Computed properties of TiMnSb (Pnma)

The starting structure is a guess, made by putting other elements into a known structure and scaling its cell.

How was it computed?
r2SCAN: meta-GGA DFT (our DFT code), gave the structure
PBEsol: plane-wave DFT (our DFT code), relaxed for itself
PET-OMat-S: machine-learned potential, relaxed for itself

Computing times, on virtual CPUs of a shared AMD EPYC server
Method | k-points | One run
r2SCAN (our DFT code) | 5×8×4 | 96 s on 2 CPUs
r2SCAN (VASP) | 5×8×4 | not given
PBEsol (our DFT code) | 5×8×4 | 95 s on 1 CPU
r2SCAN+rVV10 (our DFT code) | 5×8×4 | 54 s on 2 CPUs
PET-OMat-S | n/a | under 1 s on 1 CPU
PBEsol+DMFT (w2dynamics) | 10×6×4 | not given
One run is the wall time to compute the 12-atom cell from scratch, at fixed geometry with those k-points, plus any analysis of its bands, orbitals and charges, which differs between methods. DMFT's k-points and times are for primitive cells, which can have fewer atoms, and one run covers its bands and all the iterations of its loop.

r2SCAN tends to overstate a metal's moments. The formation energy's elemental references include antiferromagnetic fcc Mn. The density of states is a broadened average over interpolated bands, and can be 20% or more from the value at the Fermi level itself. Bulk TiMnSb was computed with parallel spins. At its relaxed geometry under PBEsol, the lower of two antiparallel starts ends about 30 meV per magnetic atom higher, and no other order was tried. That test may not hold for r2SCAN, which finds much larger moments.

Where are the atoms?
Orthorhombic, Pnma (No. 62), with a = 6.856 Å, b = 3.989 Å, c = 8.047 Å
Ti 4c (0.058, 1/4, 0.781)
Mn 4c (0.122, 1/4, 0.430)
Sb 4c (0.219, 1/4, 0.109)

What is known of its stability?
At 0 K, PBEsol finds no imaginary vibration at the zone centre.

What does the calculation predict?
Formation energy (eV/atom): PBEsol gives −0.296, PET-OMat-S gives −0.260
Spin moment per atom (μB): PBEsol gives 0.67
Volume per atom (Å³): PBEsol gives 16.56, PET-OMat-S gives 17.49
Bulk modulus (GPa): PBEsol gives 125, PET-OMat-S gives 87
Density of states within 0.4 eV of E_F (states/eV per atom): PBEsol gives 0.67
Shear modulus (GPa): PBEsol gives 50, PET-OMat-S gives 33

The hybrid HSE06 in our DFT code has no result, as its electronic state failed the program's own checks. Dynamical mean-field theory (PBEsol+DMFT in w2dynamics; U = 6 eV and J = 0.76 eV on Mn d; U = 3.7 eV and J = 0.57 eV on Ti d; a static U of 2 eV on Sb p) describes the paramagnet at 600 K. Such results depend on U and J, and some true Mott insulators stay metals. The paramagnet is a bad metal, in which d electrons of Mn scatter too strongly to form quasiparticles, so it has no mass enhancement. It has unscreened d moments of up to 2.8 μB.